Relaxed structures from a DFT study of one Cr atom on free-standing monolayer h-BN with a single B vacancy

They can include metastable forms and reference structures, such as a clean host or a free molecule. Learned potentials proposed many of the starting structures, and made any amorphous part.

A slab (B35CrN36, net moment 1 μB), relaxed in r2SCAN+rVV10:
72
Lattice="14.9964 0 0 -7.4982 12.9873 0 0 0 14" pbc="T T F"
N -1.252 7.937 6.144
N 1.248 7.937 6.142
B -0.002 8.658 6.139
N -0.002 10.101 6.148
B 7.496 0.002 6.223
N -2.503 5.775 6.206
N -0.002 5.775 6.211
N 2.5 5.775 6.215
N 9.995 5.772 6.242
B -1.252 6.495 6.18
B 1.249 6.494 6.183
B 3.749 6.493 6.219
B 11.244 6.493 6.213
N -3.75 7.934 6.216
N 3.746 7.934 6.211
B -2.501 8.657 6.189
B 2.498 8.657 6.18
N -2.498 10.1 6.227
N 2.495 10.1 6.209
B -1.25 10.823 6.194
B 1.247 10.823 6.182
N -1.248 12.266 6.226
N 1.244 12.266 6.212
B 5.007 0.001 6.332
B 9.986 0.001 6.307
N 7.496 1.444 6.252
N 9.996 1.444 6.335
B 6.246 2.165 6.291
B 8.747 2.166 6.278
N 6.247 3.608 6.283
N 8.746 3.608 6.272
N 11.245 3.607 6.331
B -0.002 4.339 6.347
B 2.503 4.337 6.321
B 4.997 4.328 6.289
B 7.496 4.329 6.269
B 9.996 4.328 6.273
B 12.49 4.337 6.305
N 4.998 5.771 6.252
N 7.496 5.772 6.276
B 6.248 6.494 6.283
B 8.745 6.494 6.28
N 6.248 7.937 6.343
N 8.745 7.937 6.345
B 4.993 8.65 6.312
B 10 8.65 6.321
B 3.739 10.818 6.343
N 4.997 1.444 6.36
B 11.248 2.164 6.428
N -1.26 3.628 6.409
N 1.256 3.628 6.42
N 3.748 3.607 6.355
B 7.497 8.661 6.441
N -4.986 10.083 6.43
N 4.984 10.084 6.411
B -3.742 10.818 6.367
N -3.728 12.262 6.437
N 3.726 12.263 6.406
B 3.745 2.163 6.454
N 12.49 1.446 6.641
N 2.503 1.446 6.667
B -1.263 2.211 6.687
B 1.258 2.211 6.7
N 7.496 10.095 6.655
B -6.216 10.79 6.704
B 6.212 10.791 6.691
B -4.956 12.974 6.71
B 4.952 12.974 6.684
N -0.004 1.613 7.013
N -6.105 12.181 7.025
N 6.1 12.182 7.007
Cr 14.988 0.002 7.861
